Relaxed structures: Im-3m Na(111) on R-3m MoB2(10-14)

3 cells of Na(111) on 4 of MoB2(10-14), with [10-1] along [1-210]; the film is strained by +1.7% and +1.3% in the plane and −0.7% along its normal. The learned potential PET-MAD placed the film on the substrate, for up to three pairs of terminations. DFT then relaxed up to 6 Å on each side of the interface, with the rest of the substrate held and the rest of the film rigid, and the same atoms of each slab alone.

The interface (B80Mo40Na30), relaxed in r2SCAN+rVV10:
150
Lattice="-6.0189 0 0 -3.0095 -15.5738 0 0 0 35.84" pbc="T T F"
B -6.019 -13.226 6.907
B -3.01 -13.226 6.907
B -6.019 -5.439 6.907
B -3.01 -5.439 6.907
Mo -7.524 -14.938 6.999
Mo -4.514 -14.938 6.999
Mo -4.514 -7.151 6.999
Mo -1.505 -7.151 6.999
B -6.021 -8.857 7.074
B -3.011 -8.857 7.074
B -6.021 -1.07 7.074
B -3.011 -1.07 7.074
B -7.524 -12.722 7.476
B -4.514 -12.722 7.476
B -4.514 -4.935 7.476
B -1.505 -4.935 7.476
B -7.526 -9.287 7.722
B -4.517 -9.287 7.722
B -4.517 -1.5 7.722
B -1.507 -1.5 7.722
Mo -6.018 -11.035 7.859
Mo -3.009 -11.035 7.859
Mo -6.018 -3.248 7.859
Mo -3.009 -3.248 7.859
B -7.525 -7.866 9.134
B -4.516 -7.866 9.134
B -4.516 -0.079 9.134
B -1.506 -0.079 9.134
Mo -6.019 -13.87 9.19
Mo -3.009 -13.87 9.19
B -7.525 -12.066 9.223
B -4.515 -12.066 9.223
Mo -6.019 -6.083 9.19
Mo -3.009 -6.083 9.19
B -4.515 -4.279 9.223
B -1.506 -4.279 9.223
B -6.02 -11.709 10.029
B -3.011 -11.709 10.029
B -6.02 -3.922 10.029
B -3.011 -3.922 10.029
Mo -7.524 -9.879 10.122
Mo -4.514 -9.879 10.122
Mo -4.514 -2.092 10.122
Mo -1.505 -2.092 10.122
B -6.02 -8.08 10.184
B -3.01 -8.08 10.184
B -6.02 -0.293 10.184
B -3.01 -0.293 10.184
B -6.019 -14.503 11.445
B -3.01 -14.503 11.445
B -6.019 -6.716 11.445
B -3.01 -6.716 11.445
Mo -7.524 -12.693 11.513
Mo -4.514 -12.693 11.513
Mo -4.514 -4.906 11.513
Mo -1.505 -4.906 11.513
B -6.019 -10.866 11.573
B -3.01 -10.866 11.573
B -6.019 -3.079 11.573
B -3.01 -3.079 11.573
B -7.523 -10.503 12.367
B -4.513 -10.503 12.367
Mo -6.017 -8.683 12.442
Mo -3.008 -8.686 12.446
B -4.513 -2.714 12.368
B -1.504 -2.714 12.368
Mo -6.017 -0.897 12.446
Mo -3.008 -0.896 12.449
B -7.524 -14.668 12.518
B -4.514 -14.668 12.517
B -4.515 -6.88 12.515
B -1.504 -6.88 12.514
B -7.525 -13.327 13.773
B -4.512 -13.326 13.773
Mo -6.017 -11.506 13.829
Mo -3.009 -11.509 13.84
B -4.516 -5.536 13.772
B -1.502 -5.536 13.771
Mo -6.018 -3.721 13.834
Mo -3.009 -3.715 13.836
B -7.524 -9.697 13.923
B -4.511 -9.697 13.924
B -4.513 -1.908 13.93
B -1.505 -1.908 13.929
B -6.017 -9.307 14.722
B -3.009 -9.313 14.734
Mo -4.511 -7.535 14.75
Mo -1.505 -7.535 14.747
B -6.019 -1.519 14.73
B -3.009 -1.524 14.739
Mo -7.524 -15.32 14.762
Mo -4.513 -15.321 14.761
B -6.019 -13.511 14.828
B -3.009 -13.509 14.845
B -6.018 -5.721 14.836
B -3.009 -5.72 14.828
Mo -7.51 -10.329 16.104
Mo -4.526 -10.328 16.106
Mo -4.526 -2.538 16.112
Mo -1.494 -2.538 16.114
B -6.018 -12.104 16.16
B -3.009 -12.106 16.158
B -6.019 -4.312 16.181
B -3.01 -4.311 16.166
B -6.017 -8.616 16.454
B -3.01 -8.643 16.496
B -3.011 -0.859 16.51
B -6.019 -0.821 16.463
Mo -6.017 -14.177 16.946
Mo -3.004 -6.378 16.939
Mo -3.01 -14.164 16.993
B -7.52 -12.441 16.961
B -4.516 -12.443 16.961
B -7.529 -8.112 17.046
Mo -6.017 -6.391 16.965
B -4.516 -4.654 16.985
B -1.504 -4.649 16.983
B -4.508 -8.117 17.064
B -4.511 -0.335 17.084
B -1.511 -0.332 17.075
Na -3.003 -10.947 18.667
Na -3.041 -3.123 18.715
Na -6.1 -8.828 19.114
Na -6.064 -1.256 19.111
Na -6.019 -11.969 19.172
Na -6.131 -4.537 19.496
Na -6.124 -15.34 19.86
Na -3.265 -6.571 19.888
Na -3.141 -13.373 21.424
Na -3.248 -9.58 21.413
Na -3.23 -2.796 22.08
Na -6.272 -7.458 22.181
Na -6.231 -11.317 22.87
Na -0.219 -1.006 22.99
Na -3.254 -6.076 23.414
Na -6.242 -14.76 24.443
Na -3.233 -9.569 24.443
Na -6.242 -4.378 24.443
Na -3.232 -13.033 25.668
Na -6.242 -7.842 25.668
Na -3.232 -2.651 25.668
Na -6.239 -11.307 26.992
Na -3.229 -6.116 26.992
Na -0.22 -0.925 26.992
Na -6.238 -14.774 27.958
Na -3.228 -9.583 27.958
Na -6.238 -4.391 27.958
Na -3.22 -13.046 29.088
Na -6.229 -7.855 29.088
Na -3.22 -2.663 29.088

The strained slab of Im-3m Na(111) alone (Na30), relaxed in r2SCAN+rVV10:
30
Lattice="-6.0189 0 0 -3.0095 -15.5738 0 0 0 24" pbc="T T F"
Na -3.235 -12.996 6.794
Na -6.234 -7.787 6.799
Na -3.236 -2.608 6.801
Na -6.25 -11.258 8.008
Na -3.231 -6.068 8.027
Na -0.234 -0.878 8.021
Na -6.249 -14.724 8.912
Na -3.238 -9.536 8.91
Na -6.24 -4.34 8.911
Na -3.237 -12.999 10.257
Na -6.245 -7.809 10.257
Na -3.231 -2.618 10.257
Na -6.245 -11.277 11.528
Na -3.235 -6.085 11.537
Na -0.222 -0.892 11.531
Na -6.241 -14.739 12.562
Na -3.232 -9.547 12.562
Na -6.242 -4.356 12.562
Na -3.232 -13.011 13.786
Na -6.241 -7.82 13.786
Na -3.232 -2.629 13.786
Na -6.238 -11.285 15.111
Na -3.229 -6.094 15.111
Na -0.219 -0.903 15.111
Na -6.237 -14.752 16.076
Na -3.228 -9.561 16.076
Na -6.237 -4.37 16.076
Na -3.219 -13.024 17.206
Na -6.229 -7.833 17.206
Na -3.219 -2.642 17.206
